Relaxed point defects in PtSi64 (R-3m)

Each is one defect in a periodic cell, named by the atoms that it adds and removes. Nearby atoms may have rearranged, and its site needn't be the most stable one. Unless it was free, the lattice is the bulk crystal's, which may come from another functional.

One interstitial Zn atom (PtSi64Zn, charge +2), relaxed in r2SCAN:
66
Lattice="7.7282 4.4619 6.3065 -7.7282 4.4619 6.3065 0 -8.9238 6.3065" pbc="T T T"
Si 0.013 -2.241 2.769
Si -2.002 1.082 2.817
Si 1.964 1.115 2.816
Si -0.007 -0.001 3.512
Si 0.382 -6.473 5.8
Si 5.737 3.141 5.811
Si -1.916 -3.264 5.904
Si 2.043 -3.268 5.854
Si -0.004 0 5.877
Si 3.882 -0.005 5.942
Si -5.726 3.301 5.887
Si -1.924 3.344 5.883
Si 1.93 3.336 5.922
Si -3.869 0.012 5.953
Zn -1.846 -5.728 6.571
Si -1.932 -1.067 6.748
Si 1.933 -1.079 6.681
Si -3.824 2.233 6.741
Si -0.01 2.219 6.678
Si 0.142 -4.288 6.759
Si 3.822 2.197 6.759
Si 3.862 -4.474 9.044
Si -5.766 -1.09 8.999
Si 1.925 -1.117 9.037
Si -0.004 2.227 9.038
Si -1.941 5.559 9.008
Si -3.875 -4.464 9.06
Si 0.026 -4.451 9.116
Si -1.914 -1.105 9.098
Si 5.813 -1.11 9.085
Si 3.871 2.241 9.11
Si -3.836 2.254 9.094
Si 1.919 5.565 9.089
Si -1.94 -5.586 9.826
Si -3.866 -2.226 9.806
Si 3.857 -2.237 9.798
Si -5.773 1.122 9.817
Si 1.922 1.11 9.814
Si -0.026 4.452 9.819
Si 1.952 -5.581 9.874
Si 0.009 -2.22 9.882
Si -1.92 1.122 9.872
Si 5.807 1.117 9.855
Si -3.843 4.47 9.896
Si 3.82 4.451 9.925
Si 3.68 -2.246 12.148
Si -3.815 -2.208 12.155
Si -0.022 -2.213 12.237
Si -1.909 1.125 12.231
Si 1.877 1.155 12.163
Si -0.016 4.437 12.171
Pt 7.591 -4.263 12.583
Si -1.935 -3.36 12.964
Si 1.84 -3.383 13.049
Si -3.84 0.001 12.997
Si 0.002 0.005 13.038
Si 3.769 0.046 13.005
Si -1.927 3.345 13.031
Si 1.924 3.364 12.969
Si 0.027 6.614 13.034
Si 5.383 -3.619 13.122
Si -5.618 -3.371 13.089
Si 0.01 0.008 15.404
Si -1.944 -1.149 16.086
Si 0.055 2.275 16.103
Si 1.937 -1.132 16.151

One interstitial Zn atom (PtSi64Zn, charge +1, atomic moments summing to 0.3 μB), relaxed in r2SCAN:
66
Lattice="7.7282 4.4619 6.3065 -7.7282 4.4619 6.3065 0 -8.9238 6.3065" pbc="T T T"
Si 0.012 -2.249 2.757
Si -2.001 1.078 2.813
Si 1.956 1.128 2.778
Si -0.002 -0.004 3.503
Si 0.239 -6.485 5.802
Si 5.74 3.108 5.801
Si -1.922 -3.293 5.897
Si 2.033 -3.292 5.869
Si -3.874 0.014 5.937
Si -0.001 0.008 5.87
Si 3.864 -0.007 5.922
Si -5.717 3.33 5.868
Si -1.911 3.349 5.928
Si 1.931 3.357 5.909
Si 0.1 -4.304 6.728
Si -1.935 -1.081 6.705
Si 1.925 -1.091 6.679
Si -3.835 2.234 6.736
Si 0.007 2.223 6.686
Si 3.809 2.194 6.743
Zn -1.834 -5.765 7.259
Si -3.87 -4.452 9.048
Si 3.869 -4.47 9.034
Si -5.784 -1.095 9.01
Si 1.931 -1.118 9.036
Si 5.802 -1.1 9.044
Si 0.004 2.224 9.038
Si -1.942 5.557 9.008
Si 1.927 5.58 9.049
Si 0.029 -4.44 9.112
Si -1.924 -1.102 9.063
Si 3.869 2.236 9.095
Si -3.85 2.25 9.086
Si -3.871 -2.218 9.806
Si 3.867 -2.238 9.793
Si -5.782 1.115 9.827
Si 1.923 1.109 9.825
Si 5.803 1.117 9.849
Si -0.012 4.458 9.802
Si -1.946 -5.581 9.868
Si 1.955 -5.576 9.866
Si 0 -2.207 9.871
Si -1.924 1.122 9.854
Si -3.858 4.473 9.874
Si 3.81 4.453 9.906
Si 3.773 -2.211 12.144
Si -3.802 -2.209 12.152
Si -0.011 -2.213 12.223
Si -1.906 1.122 12.215
Si 1.896 1.143 12.176
Si 0 4.431 12.158
Pt 7.597 -4.296 12.563
Si -1.923 -3.353 12.974
Si -5.656 -3.313 13.043
Si 1.891 -3.346 13
Si -3.828 -0.005 12.989
Si 0.002 0.003 13.027
Si 3.823 0.044 12.982
Si -1.931 3.351 12.994
Si 1.927 3.354 12.974
Si 0.041 6.601 13.019
Si 5.41 -3.625 13.088
Si 0.004 0.013 15.392
Si -1.944 -1.157 16.082
Si 1.94 -1.125 16.134
Si 0.021 2.275 16.1
